Relaxed structures from a DFT study of these cases:
- an O vacancy near the interface of amorphous Al2O3 on amorphous InGaZnO4
- an O vacancy with added F near the interface of amorphous Al2O3 on amorphous InGaZnO4

They can include metastable forms and reference structures, such as a clean host or a free molecule. Learned potentials proposed many of the starting structures, and made any amorphous part.

A periodic cell (Al52FGa20In20O157Zn20, net moment 1 μB), relaxed in r2SCAN:
270
Lattice="11 0 0 0 11 0 0 0 25.6374" pbc="T T T"
O 7.629 9.514 0.142
O 0.279 9.925 0.193
Ga 8.368 3.742 0.303
In 2.561 3.942 0.466
Zn 7.016 0.255 0.723
Zn 3.558 0.536 0.685
F 5.853 7.434 0.76
In 9.43 9.076 1.046
Ga 5.669 5.018 1.131
O 8.994 5.314 1.111
O 3.894 5.457 1.134
In 3.46 7.531 1.119
O 1.338 7.745 1.135
O 5.762 3.104 1.161
In 10.951 6.132 1.175
O 3.064 2.21 1.634
O 9.117 2.638 1.591
O 3.33 9.789 1.574
O 0.411 0.938 1.721
Zn 0.023 2.874 1.657
Zn 1.444 9.732 1.83
O 0.987 4.463 2.145
O 5.798 0.227 2.321
O 8.767 10.607 2.407
O 9.639 7.537 2.527
Ga 5.772 2.04 2.608
O 6.372 5.495 2.806
Zn 8.458 5.816 2.983
O 4.302 7.658 3.048
Ga 10.341 0.294 3.074
Ga 2.815 2.02 3.436
Zn 8.854 2.86 3.502
O 0.379 9.726 3.483
In 4.263 9.857 3.481
O 1.067 6.705 3.665
O 7.179 2.033 3.778
O 4.579 2.652 3.899
Zn 5.011 4.67 4.044
Ga 1.331 4.862 3.966
Ga 10.745 7.967 3.96
O 2.87 0.332 4.093
In 7.376 10.886 4.134
O 9.382 4.528 4.243
O 1.586 2.994 4.342
Zn 2.886 7.093 4.294
In 6.022 7.297 4.313
O 6.019 9.353 4.441
O 10.09 1.455 4.465
O 3.206 5.161 4.544
O 7.925 6.831 4.964
Zn 1.593 10.175 5.036
O 2.967 8.823 5.105
Ga 5.66 2.39 5.544
O 6.195 4.173 5.532
O 8.77 10.044 5.463
Zn 0.095 2.974 5.665
O 10.651 8.108 5.757
O 6.522 0.846 5.908
O 0.851 4.928 5.884
In 8.313 4.929 5.98
O 5.021 6.797 6.12
In 2.766 4.07 6.415
In 9.758 0.553 6.471
O 4.085 2.327 6.597
In 8.655 8.215 6.576
O 0.826 10.754 6.728
Zn 0.284 6.541 6.757
In 3.863 8.295 6.946
O 9.653 2.663 6.978
Zn 2.675 0.935 7.134
O 1.445 2.548 7.185
O 4.104 10.4 7.319
Zn 5.651 5.404 7.396
O 9.399 6.29 7.385
O 1.735 7.694 7.615
In 6.326 10.809 7.666
O 7.401 4.447 7.807
O 7.012 8.795 7.776
Ga 0.8 9.305 7.911
O 3.996 4.515 8.04
O 8.408 0.418 8.116
In 8.057 2.555 8.501
O 6.047 1.872 8.622
Ga 4.385 2.716 8.563
O 10.099 9.047 8.629
In 0.227 3.067 8.826
Zn 8.517 5.526 9.032
O 3.292 1.184 9.136
O 4.177 8.328 9.059
Ga 3.846 10.226 9.229
O 5.924 6.121 9.283
O 1.929 9.775 9.367
O 10.913 1.129 9.552
O 9.406 3.806 9.637
Zn 2.253 7.61 9.586
In 6.301 8.157 9.66
O 5.67 10.395 9.815
O 1.716 3.899 10
In 9.327 10.903 9.961
Zn 1.606 0.524 10.143
Ga 9.988 7.902 10.149
O 8.318 7.07 10.239
Ga 4.698 5.283 10.349
O 4.554 3.414 10.387
O 0.497 6.93 10.387
Zn 6.087 1.27 10.545
O 8.04 1.49 10.576
O 3.205 6.41 10.772
Ga 2.892 2.995 11.184
O 9.773 9.374 11.315
In 1.254 5.345 11.588
O 2.171 1.405 11.721
In 9.164 2.837 11.694
O 3.388 9.366 11.828
O 5.442 5.929 12.026
Zn 7.53 6.272 11.966
Ga 4.231 7.514 11.978
O 5.899 8.489 11.971
O 5.222 1.225 12.244
O 10.937 3.711 12.167
O 8.127 4.528 12.407
Zn 5.017 10.328 12.379
O 2.855 4.227 12.525
O 10.129 1.121 12.796
Ga 0.952 1.297 13.077
Ga 9.803 8.925 13.107
O 8.311 7.734 13.226
Ga 2.29 9.127 13.317
Zn 4.358 4.895 13.433
O 0.559 8.266 13.422
O 3.262 7.357 13.511
Ga 5.937 2.039 13.689
O 0.643 5.582 13.676
O 7.792 2.194 13.8
Ga 6.701 8.437 13.767
Al 0.002 3.99 13.915
O 1.522 10.763 13.916
O 5.874 3.842 14.026
Al 7.757 4.064 14.067
O 6.269 10.194 14.065
O 0.995 2.605 14.346
O 9.495 9.921 14.602
Al 0.673 6.977 14.656
In 9.311 1.05 14.792
O 9.475 3.87 14.845
O 7.47 5.579 15.05
O 3.126 9.247 15.101
O 5.746 7.615 15.227
O 4.138 5.706 15.346
Al 3.662 7.521 15.321
O 5.323 1.45 15.377
O 10.227 7.231 15.615
Al 1.954 10.449 15.646
Al 6.196 10.932 15.665
O 3.074 3.411 15.842
Al 5.834 5.693 15.835
O 1.993 6.786 15.766
Al 8.667 6.481 16.042
Al 1.399 2.539 16.103
Al 2.488 5.065 16.11
Al 9.842 8.969 16.075
O 7.837 0.297 16.23
O 2.244 1.011 16.304
O 10.533 1.879 16.439
Al 4.602 2.764 16.406
O 0.704 4.273 16.365
O 8.199 8.228 16.369
O 0.483 9.667 16.372
Al 9.845 3.584 16.675
O 5.747 4.102 16.782
O 5.548 9.762 16.802
Al 6.52 8.217 16.932
O 8.075 2.81 17.225
O 8.926 5.146 17.21
O 3.98 7.686 17.293
O 6.635 6.392 17.384
Al 7.282 4.319 17.628
O 2.74 10.179 17.706
Al 7.913 1.158 17.769
Al 4.204 9.329 17.846
O 4.299 1.936 17.923
O 2.603 5.228 17.88
Al 2.641 1.059 18.143
O 1.539 2.545 18.101
Al 0.995 9.583 18.08
Al 2.759 6.896 18.335
O 10.292 3.492 18.525
Al 1.139 4.325 18.498
O 10.185 9.084 18.535
O 6.494 0.554 18.649
O 1.388 7.954 18.572
Al 10.895 1.794 18.695
O 6.748 8.507 18.718
O 9.331 0.814 18.758
O 0.861 0.185 18.859
O 0.111 5.753 18.856
Al 7.207 6.791 19.148
Al 9.461 5.043 19.208
O 7.458 4.74 19.343
O 8.942 6.834 19.345
Al 10.697 7.433 19.263
Al 5.12 1.532 19.463
O 4.564 9.362 19.639
Al 9.498 10.296 19.642
Al 6.394 9.987 19.775
O 3.343 0.903 19.89
O 3.477 6.765 19.95
O 1.868 4.262 20.299
O 5.967 6.407 20.377
O 0.442 1.895 20.485
O 5.967 2.825 20.464
O 8.005 10.181 20.495
Al 0.983 0.179 20.733
Al 4.854 7.781 20.741
Al 6.16 4.643 20.797
O 5.58 0.368 20.876
O 9.764 4.711 20.941
O 2.097 9.745 20.867
Al 3.77 10.498 20.937
Al 2.945 5.477 21.027
O 0.115 7.466 20.992
O 10.452 10.345 21.085
Al 1.313 3.024 21.438
O 6.205 8.796 21.478
O 4.384 4.623 21.678
Al 6.601 1.669 21.799
Al 0.067 5.77 21.795
Al 1.674 8.153 21.768
O 3.636 8.185 22.038
O 1.832 6.271 22.149
Al 7.611 9.628 22.117
O 8.258 2.355 22.235
O 7.173 4.858 22.344
Al 8.872 4.202 22.387
O 1.014 0.432 22.549
O 2.698 2.455 22.476
O 0.454 3.98 22.621
O 3.876 10.932 22.749
Al 4.144 3.366 22.907
Al 10.615 10.227 22.873
O 7.015 0.114 23.001
O 9.059 9.067 22.985
O 5.605 2.374 23.12
O 9.797 5.927 23.085
Al 2.479 0.858 23.302
O 0.762 8.827 23.266
Al 9.31 7.456 23.749
Al 4.14 7.913 23.671
Al 5.364 10.842 23.718
Al 8.688 1.706 23.848
Al 6.601 5.74 23.776
O 5.08 6.493 23.876
O 9.996 0.537 24.164
O 9.317 3.541 24.191
O 7.618 7.145 24.222
O 5.357 9.143 24.242
Al 0.107 3.949 24.313
O 4.072 3.456 24.677
O 2.823 8.066 24.794
O 2.162 0.56 24.966
Al 5.696 2.556 25.007
Al 1.026 8.399 25.01
Al 6.615 8.29 25.105
O 5.2 0.776 25.222
O 7.503 1.953 25.173
O 6.724 4.618 25.184
O 1.001 5.167 25.194
O 10.271 7.657 25.222
O 0.586 2.59 25.332
Al 0.443 0.757 25.477

A periodic cell (Al52FGa20In20O157Zn20, net moment 1 μB), relaxed in r2SCAN:
270
Lattice="11 0 0 0 11 0 0 0 25.6374" pbc="T T T"
Ga 8.381 3.809 0.141
O 0.224 9.92 0.208
Al 5.926 10.091 0.294
O 7.692 10.252 0.297
In 2.598 3.938 0.464
Zn 3.43 0.484 0.687
In 9.257 9.011 0.919
In 3.548 7.547 1.034
F 5.631 8.481 0.957
O 3.942 5.458 1.127
In 10.982 6.121 1.105
O 1.391 7.67 1.056
O 5.775 3.034 1.172
Ga 5.69 4.936 1.153
O 9.095 5.201 1.164
Zn 8.17 0.868 1.265
O 9.066 2.577 1.494
O 3.103 2.185 1.643
Zn 10.989 2.873 1.629
O 3.187 9.74 1.591
O 0.375 0.953 1.747
Zn 1.336 9.548 1.815
O 5.435 10.981 1.937
O 1.002 4.415 2.112
Ga 5.637 1.742 2.429
O 9.652 7.504 2.48
O 8.987 10.425 2.596
O 6.404 5.488 2.796
Zn 8.504 5.758 2.97
O 4.321 7.581 3.044
Ga 10.528 0.23 3.214
O 7.306 1.5 3.191
Ga 2.84 1.928 3.442
In 4.273 9.758 3.423
Zn 8.751 2.725 3.511
O 1.106 6.642 3.632
O 0.488 9.635 3.562
O 4.681 2.458 3.856
Ga 1.368 4.79 3.912
Ga 10.757 7.883 3.929
Zn 5.079 4.548 4.012
O 2.932 0.261 4.143
O 9.314 4.364 4.219
O 1.613 2.914 4.324
Zn 2.924 7.005 4.266
In 6.073 7.253 4.278
O 6.103 9.326 4.337
In 7.606 10.718 4.314
O 10.049 1.391 4.547
O 3.26 5.05 4.495
O 7.973 6.782 4.965
O 3.069 8.718 5.128
Zn 1.695 10.051 5.074
O 6.329 3.953 5.383
Ga 5.601 2.269 5.571
Zn 0.044 2.876 5.611
O 10.689 7.997 5.726
O 0.831 4.84 5.805
O 8.871 10.032 5.784
O 6.674 0.861 5.897
In 8.298 4.87 5.963
O 5.098 6.702 6.102
In 2.735 3.985 6.35
O 4.043 2.235 6.56
Zn 0.332 6.448 6.726
In 8.753 8.127 6.697
O 0.94 10.658 6.76
In 9.884 0.485 6.862
In 3.977 8.223 6.954
Zn 2.67 0.846 7.106
O 9.652 2.623 7.066
O 1.42 2.492 7.155
O 4.218 10.336 7.324
O 9.445 6.157 7.373
Zn 5.639 5.402 7.471
O 1.82 7.564 7.595
In 6.414 10.778 7.695
O 7.361 4.439 7.799
O 6.996 8.723 7.772
Ga 0.869 9.161 7.887
O 3.978 4.449 7.96
O 8.393 0.385 8.395
In 8.014 2.561 8.544
Ga 4.339 2.68 8.536
O 10.151 8.849 8.48
O 6.005 1.851 8.581
In 0.204 3.075 8.781
Zn 8.508 5.523 9.026
O 3.283 1.133 9.078
O 4.211 8.265 9.074
Ga 3.874 10.164 9.222
O 10.886 1.037 9.314
O 5.922 6.072 9.346
O 1.961 9.703 9.346
Zn 2.271 7.515 9.576
O 9.413 3.837 9.661
In 6.322 8.136 9.678
O 5.661 10.383 9.876
Zn 1.584 0.5 9.998
O 1.645 3.906 10.016
Ga 9.993 7.926 10.107
O 8.317 7.079 10.228
In 9.335 0.188 10.417
O 4.499 3.383 10.374
Ga 4.708 5.247 10.427
O 0.487 6.928 10.406
Zn 5.986 1.319 10.531
O 7.903 1.726 10.658
O 3.199 6.357 10.803
Ga 2.831 3 11.182
O 9.755 9.361 11.302
O 2.097 1.386 11.602
In 1.186 5.332 11.628
In 9.128 3.033 11.72
O 3.412 9.335 11.799
Zn 7.514 6.374 11.992
Ga 4.226 7.491 11.99
O 5.92 8.442 12.001
O 5.419 5.901 12.084
O 5.176 1.217 12.257
O 10.956 3.652 12.309
Zn 5.043 10.308 12.325
O 10.057 1.002 12.461
O 8.11 4.654 12.476
O 2.803 4.182 12.571
Ga 0.856 1.258 12.927
Ga 9.808 8.958 13.122
O 8.317 7.788 13.268
Ga 2.291 9.121 13.276
O 0.547 8.291 13.419
Zn 4.327 4.855 13.467
O 3.239 7.363 13.51
Ga 5.952 2.015 13.675
O 7.818 2.205 13.75
O 0.539 5.629 13.65
Ga 6.696 8.462 13.812
O 1.51 10.768 13.817
O 5.871 3.815 14.036
Al 0.036 4.005 14.109
Al 7.72 4.101 14.101
O 6.278 10.224 14.066
O 0.757 2.371 14.358
O 9.529 9.999 14.614
Al 0.638 7.007 14.654
In 9.325 1.112 14.787
O 9.397 3.827 14.888
O 7.442 5.623 15.07
O 3.114 9.277 15.072
O 4.122 5.723 15.343
Al 3.633 7.547 15.32
O 5.722 7.644 15.251
O 5.332 1.471 15.375
O 10.214 7.285 15.642
Al 1.93 10.487 15.552
O 1.974 6.801 15.739
Al 6.196 10.956 15.673
O 3.06 3.411 15.768
Al 5.811 5.753 15.862
O 0.68 4.272 15.999
Al 1.386 2.527 16.067
Al 2.454 5.071 16.062
Al 8.647 6.533 16.053
Al 9.844 9.028 16.125
O 7.831 0.36 16.23
O 2.24 1.012 16.28
O 0.509 9.708 16.338
Al 4.601 2.8 16.38
O 8.177 8.288 16.351
O 10.497 1.9 16.54
Al 9.765 3.598 16.703
O 5.728 4.151 16.789
O 5.545 9.788 16.808
Al 6.518 8.257 16.959
O 8.915 5.19 17.213
O 8.041 2.861 17.291
O 3.962 7.703 17.297
O 6.634 6.432 17.405
Al 7.25 4.389 17.664
O 2.767 10.216 17.734
Al 7.885 1.192 17.789
O 2.524 5.236 17.836
O 4.295 1.983 17.902
Al 4.21 9.345 17.864
O 1.546 2.618 18.027
Al 1.03 9.629 18.045
Al 2.645 1.086 18.118
Al 2.743 6.9 18.339
O 10.324 3.557 18.501
O 1.383 7.984 18.523
O 10.177 9.13 18.455
Al 10.872 1.818 18.606
O 6.476 0.579 18.673
Al 1.174 4.331 18.652
O 6.749 8.548 18.736
O 0.867 0.244 18.797
O 9.303 0.84 18.771
O 0.137 5.777 18.892
Al 9.466 5.095 19.231
Al 7.218 6.837 19.18
Al 10.72 7.479 19.245
O 8.963 6.893 19.324
O 7.465 4.823 19.372
Al 5.103 1.57 19.459
Al 9.468 10.299 19.62
O 4.571 9.396 19.656
Al 6.392 10.013 19.832
O 3.365 0.933 19.867
O 3.47 6.783 19.962
O 1.933 4.27 20.331
O 0.461 1.958 20.409
O 5.965 2.904 20.426
O 5.966 6.472 20.404
O 8.011 10.151 20.526
Al 0.953 0.232 20.681
Al 4.845 7.828 20.786
O 2.053 9.781 20.804
O 5.624 0.426 20.92
Al 6.168 4.727 20.869
Al 3.706 10.497 20.913
O 9.759 4.753 20.951
O 0.153 7.531 20.961
O 10.45 10.374 21.033
Al 2.97 5.514 21.089
Al 1.302 3.038 21.453
O 6.185 8.861 21.519
Al 6.661 1.778 21.689
O 4.402 4.629 21.71
Al 0.075 5.841 21.787
Al 1.702 8.201 21.777
O 3.65 8.307 22.057
O 8.255 2.451 22.219
O 1.839 6.329 22.152
Al 7.627 9.605 22.186
O 7.134 4.939 22.426
O 0.966 0.51 22.489
O 2.678 2.497 22.503
Al 8.862 4.331 22.453
O 0.487 4.039 22.606
O 3.793 0.003 22.66
Al 10.618 10.243 22.83
Al 4.158 3.35 22.911
O 7.189 0.225 22.98
O 9.825 6.032 23.028
O 9.12 9.108 22.98
O 5.538 2.187 23.07
O 0.809 8.903 23.25
Al 2.42 0.886 23.278
Al 5.365 0.131 23.477
Al 8.491 1.454 23.708
Al 4.302 8.159 23.715
Al 9.251 7.484 23.769
Al 6.59 5.972 23.88
O 4.999 6.593 23.863
O 9.97 0.54 24.132
O 9.364 3.75 24.171
Al 0.137 3.944 24.292
O 7.659 7.235 24.29
O 5.387 9.505 24.253
O 4.133 3.429 24.676
O 2.89 8.235 24.776
O 2.106 0.549 24.935
Al 5.718 2.519 25.037
Al 1.066 8.444 24.978
O 7.517 2.12 25.051
O 5.188 0.759 25.18
O 6.71 4.72 25.233
O 1.077 5.137 25.171
O 10.292 7.67 25.208
O 0.555 2.572 25.331
Al 0.394 0.739 25.472

A periodic cell (Al52FGa20In20O157Zn20, charge +1), relaxed in r2SCAN:
270
Lattice="11 0 0 0 11 0 0 0 25.6374" pbc="T T T"
O 7.629 9.457 0.066
Ga 8.265 3.717 0.205
O 0.237 9.892 0.199
In 2.743 4.059 0.52
Zn 6.783 0.064 0.684
Zn 3.523 0.615 0.654
F 5.859 7.671 0.837
In 9.389 9.018 1.023
O 7.848 5.322 1.148
O 4.128 5.548 1.075
In 3.622 7.626 1.083
O 1.492 7.811 1.128
O 5.819 3.183 1.227
Ga 5.957 5.125 1.264
In 0.212 6.206 1.305
Zn 0.205 2.84 1.581
O 9.311 3.07 1.593
O 3.361 9.881 1.577
O 0.364 0.892 1.713
O 3.021 2.262 1.656
Zn 1.474 9.795 1.809
O 1.068 4.463 2.199
O 5.792 0.242 2.366
O 9.691 7.364 2.452
O 8.81 10.463 2.515
Ga 5.873 2.061 2.629
Zn 8.34 5.741 3.007
Ga 10.363 0.244 3.122
O 6.227 5.614 3.116
O 4.293 7.748 3.078
Ga 2.872 2.019 3.468
Zn 8.96 2.856 3.475
O 0.398 9.66 3.471
In 4.286 9.902 3.494
O 1.069 6.675 3.61
O 7.308 1.987 3.748
O 4.644 2.615 3.933
Ga 10.728 7.914 3.941
Ga 1.335 4.838 4.029
O 2.859 0.329 4.125
Zn 4.96 4.658 4.19
In 7.448 10.889 4.224
O 9.33 4.566 4.255
Zn 2.881 7.12 4.26
O 1.643 2.978 4.396
In 6.026 7.357 4.393
O 10.122 1.421 4.506
O 6.027 9.412 4.509
O 3.167 5.191 4.622
Zn 1.578 10.126 5.028
O 7.942 6.905 5.066
O 2.97 8.809 5.151
Ga 5.649 2.361 5.625
O 6.185 4.128 5.637
O 8.801 10.078 5.626
Zn 0.107 2.856 5.672
O 10.676 8.062 5.725
O 0.799 4.878 5.903
O 6.606 0.881 5.986
In 8.296 4.973 6.001
O 5.029 6.773 6.164
In 2.728 4.041 6.446
O 4.052 2.296 6.609
In 9.791 0.507 6.715
In 8.723 8.219 6.678
O 0.87 10.716 6.743
Zn 0.297 6.518 6.771
O 9.676 2.614 7.05
In 3.886 8.276 6.972
Zn 2.691 0.874 7.123
O 1.445 2.507 7.206
O 4.157 10.371 7.349
Zn 5.649 5.365 7.428
O 9.435 6.252 7.412
O 1.773 7.636 7.614
In 6.381 10.804 7.736
O 7.435 4.455 7.846
O 7.008 8.779 7.803
Ga 0.833 9.246 7.898
O 3.971 4.49 8.056
O 8.419 0.404 8.358
In 8.042 2.565 8.548
O 10.121 8.91 8.487
O 6.021 1.888 8.621
Ga 4.345 2.693 8.572
In 0.22 3.062 8.821
O 3.292 1.148 9.118
Zn 8.545 5.537 9.057
O 4.188 8.3 9.09
O 5.908 6.094 9.301
Ga 3.861 10.191 9.257
O 10.912 1.069 9.412
O 1.935 9.734 9.359
Zn 2.236 7.571 9.597
O 9.441 3.836 9.669
In 6.303 8.136 9.668
O 5.666 10.403 9.872
O 1.668 3.916 10.024
Zn 1.606 0.517 10.056
Ga 9.97 7.939 10.09
O 8.301 7.094 10.23
In 9.339 0.174 10.385
O 4.509 3.395 10.406
Ga 4.671 5.266 10.353
O 0.459 6.936 10.389
Zn 5.998 1.345 10.55
O 7.927 1.708 10.652
O 3.174 6.377 10.784
Ga 2.842 3.017 11.212
O 9.743 9.368 11.292
O 2.139 1.396 11.648
In 1.185 5.346 11.619
In 9.145 3.012 11.726
O 3.408 9.349 11.785
O 5.411 5.91 12.03
Zn 7.494 6.356 11.976
Ga 4.224 7.494 11.968
O 5.916 8.451 11.976
O 5.178 1.22 12.259
O 10.972 3.651 12.292
Zn 5.039 10.314 12.332
O 10.062 1.004 12.494
O 8.115 4.643 12.451
O 2.797 4.212 12.584
Ga 0.866 1.257 12.937
Ga 9.808 8.946 13.106
O 8.316 7.776 13.248
Ga 2.294 9.123 13.269
Zn 4.346 4.872 13.434
O 0.551 8.285 13.399
O 3.246 7.371 13.495
O 0.542 5.629 13.642
Ga 5.95 2.027 13.673
O 7.815 2.204 13.737
Ga 6.7 8.457 13.789
O 1.506 10.759 13.819
O 5.877 3.829 14.022
Al 0.054 4 14.09
Al 7.734 4.095 14.081
O 6.273 10.215 14.053
O 0.802 2.388 14.347
Al 0.648 7.006 14.642
O 9.527 9.988 14.591
In 9.328 1.104 14.762
O 9.414 3.814 14.861
O 7.457 5.612 15.055
O 3.114 9.269 15.072
O 5.729 7.635 15.229
O 4.126 5.717 15.328
Al 3.639 7.538 15.306
O 5.339 1.468 15.368
Al 1.929 10.479 15.549
O 10.223 7.283 15.625
O 1.98 6.792 15.734
Al 6.199 10.949 15.658
O 3.064 3.4 15.77
Al 5.819 5.737 15.835
O 0.68 4.261 16.007
Al 2.459 5.058 16.05
Al 8.66 6.526 16.033
Al 1.396 2.514 16.06
Al 9.843 9.023 16.093
O 7.84 0.343 16.21
O 2.25 1.001 16.281
O 8.184 8.28 16.334
O 0.502 9.705 16.334
Al 4.606 2.794 16.372
O 10.516 1.883 16.516
Al 9.799 3.589 16.676
O 5.739 4.142 16.772
O 5.547 9.781 16.796
Al 6.522 8.248 16.928
O 8.065 2.848 17.249
O 8.94 5.181 17.19
O 3.968 7.69 17.285
O 6.652 6.422 17.379
Al 7.279 4.375 17.614
O 2.763 10.207 17.735
Al 7.905 1.185 17.76
O 2.528 5.213 17.827
Al 4.205 9.335 17.842
O 4.304 1.976 17.895
O 1.553 2.593 18.04
Al 1.026 9.615 18.036
Al 2.658 1.075 18.115
Al 2.74 6.881 18.312
O 10.336 3.538 18.489
O 1.39 7.974 18.52
O 10.183 9.11 18.46
O 6.491 0.577 18.647
Al 10.885 1.801 18.611
Al 1.182 4.311 18.648
O 6.764 8.538 18.711
O 0.864 0.214 18.823
O 9.315 0.834 18.756
O 0.149 5.76 18.89
Al 7.234 6.827 19.14
Al 9.48 5.065 19.217
Al 10.724 7.461 19.227
O 7.485 4.782 19.329
O 8.972 6.862 19.327
Al 5.12 1.558 19.437
O 4.579 9.385 19.639
Al 9.495 10.299 19.604
Al 6.404 10.011 19.778
O 3.382 0.93 19.863
O 3.471 6.744 19.93
O 5.962 6.436 20.338
O 0.449 1.926 20.434
O 5.967 2.88 20.432
O 1.917 4.252 20.353
O 8.018 10.184 20.49
Al 0.963 0.204 20.703
Al 4.857 7.804 20.706
Al 6.21 4.692 20.773
O 5.625 0.403 20.897
O 9.8 4.694 20.936
O 0.163 7.505 20.945
O 2.099 9.78 20.852
Al 3.762 10.527 20.923
O 10.455 10.329 21.043
Al 2.98 5.493 21.078
Al 1.274 3.019 21.476
O 6.215 8.81 21.473
Al 6.638 1.753 21.721
O 4.421 4.652 21.77
Al 0.09 5.806 21.757
Al 1.688 8.172 21.751
O 3.647 8.194 22.004
Al 7.636 9.612 22.111
O 1.841 6.294 22.154
O 8.249 2.409 22.302
O 7.218 4.937 22.269
O 0.971 0.452 22.521
O 2.677 2.429 22.452
Al 8.922 4.264 22.451
O 0.455 3.997 22.662
O 3.846 10.943 22.73
Al 10.612 10.203 22.836
Al 4.134 3.297 22.894
O 7.168 0.171 23.021
O 9.846 6.013 22.997
O 9.075 9.038 22.978
O 5.536 2.178 23.087
Al 2.434 0.845 23.296
O 0.775 8.832 23.262
Al 5.385 0.101 23.645
Al 4.203 8.166 23.638
Al 6.612 5.739 23.741
Al 8.469 1.378 23.773
Al 9.365 7.45 23.784
O 5.3 6.859 24.007
O 9.946 0.452 24.125
O 5.437 9.372 24.175
O 9.315 3.832 24.263
O 7.721 7.058 24.288
Al 0.107 3.945 24.362
O 4.022 3.382 24.65
O 6.514 4.377 24.848
O 2.891 8.182 24.77
O 2.116 0.496 24.954
Al 5.729 2.686 25.042
Al 6.554 8.218 24.964
Al 1.084 8.435 25.007
O 7.544 1.934 25.203
O 5.207 0.87 25.262
O 0.527 2.513 25.271
O 1.049 5.125 25.293
O 10.353 7.574 25.272
Al 0.377 0.714 25.434
